Relaxed crystal structures

LiMn2AlTe4 (I-42m), relaxed in r2SCAN+rVV10:
{"group": "I-42m", "cell": {"a": 6.081, "c": 25.057}, "sites": [["Li", "4e", 0, 0, 0.1056], ["Mn", "4d", 0, 0.5, 0.25], ["Mn", "4e", 0, 0, 0.2493], ["Al", "4c", 0, 0.5, 0], ["Te", "8i", 0.2713, 0.2713, 0.0622], ["Te", "8i", 0.247, 0.247, 0.3162]]}

Li2Mn3Te4 (I-42m), relaxed in r2SCAN+rVV10:
{"group": "I-42m", "cell": {"a": 6.308, "c": 25.784}, "sites": [["Li", "2a", 0, 0, 0], ["Li", "2b", 0, 0, 0.5], ["Li", "4e", 0, 0, 0.2524], ["Mn", "4e", 0, 0, 0.1247], ["Mn", "8h", 0, 0.5, 0.1254], ["Te", "8i", 0.2479, 0.2479, 0.0645], ["Te", "8i", 0.2443, 0.2443, 0.8137]]}

ZnMn3Te4 (I-42m), relaxed in r2SCAN+rVV10:
{"group": "I-42m", "cell": {"a": 6.133, "c": 12.131}, "sites": [["Zn", "2b", 0, 0, 0.5], ["Mn", "2a", 0, 0, 0], ["Mn", "4c", 0, 0.5, 0], ["Te", "8i", 0.2509, 0.2509, 0.1353]]}

Li2Mn3Te4 (I-42m), relaxed in HSE06:
{"group": "I-42m", "cell": {"a": 6.446, "c": 12.996}, "sites": [["Li", "4e", 0, 0, 0.2541], ["Mn", "2a", 0, 0, 0], ["Mn", "4c", 0, 0.5, 0], ["Te", "8i", 0.2436, 0.2436, 0.122]]}

Li2Mn3Te4 (P-3m1), relaxed in r2SCAN+rVV10:
{"group": "P-3m1", "cell": {"a": 8.71, "c": 7.139}, "sites": [["Li", "1a", 0, 0, 0], ["Li", "3e", 0.5, 0, 0], ["Mn", "6i", 0.1671, 0.8329, 0.6235], ["Te", "6i", 0.1712, 0.8288, 0.2464], ["Te", "2d", "1/3", "2/3", 0.7716]]}

Li2Mn3Te4 (C2/m), relaxed in r2SCAN+rVV10:
{"group": "C2/m", "cell": {"a": 15.378, "b": 8.93, "c": 7.1, "beta": 91.55}, "sites": [["Li", "2a", 0, 0, 0], ["Li", "2b", 0, 0.5, 0], ["Li", "4i", 0.3337, 0, 0.3532], ["Mn", "4i", 0.1693, 0, 0.6345], ["Mn", "8j", 0.4177, 0.2526, 0.6189], ["Te", "4i", 0.1631, 0, 0.2508], ["Te", "8j", 0.4164, 0.2539, 0.2348], ["Te", "4i", 0.3393, 0, 0.7511]]}

Li2Mn3Te4 (C2/m), relaxed in r2SCAN+rVV10:
{"group": "C2/m", "cell": {"a": 15.941, "b": 4.301, "c": 8.061, "beta": 120.5}, "sites": [["Li", "4i", 0.1716, 0, 0.5139], ["Mn", "2a", 0, 0, 0], ["Mn", "4i", 0.3109, 0, 0.9793], ["Te", "4i", 0.1129, 0, 0.7866], ["Te", "4i", 0.6204, 0, 0.2624]]}
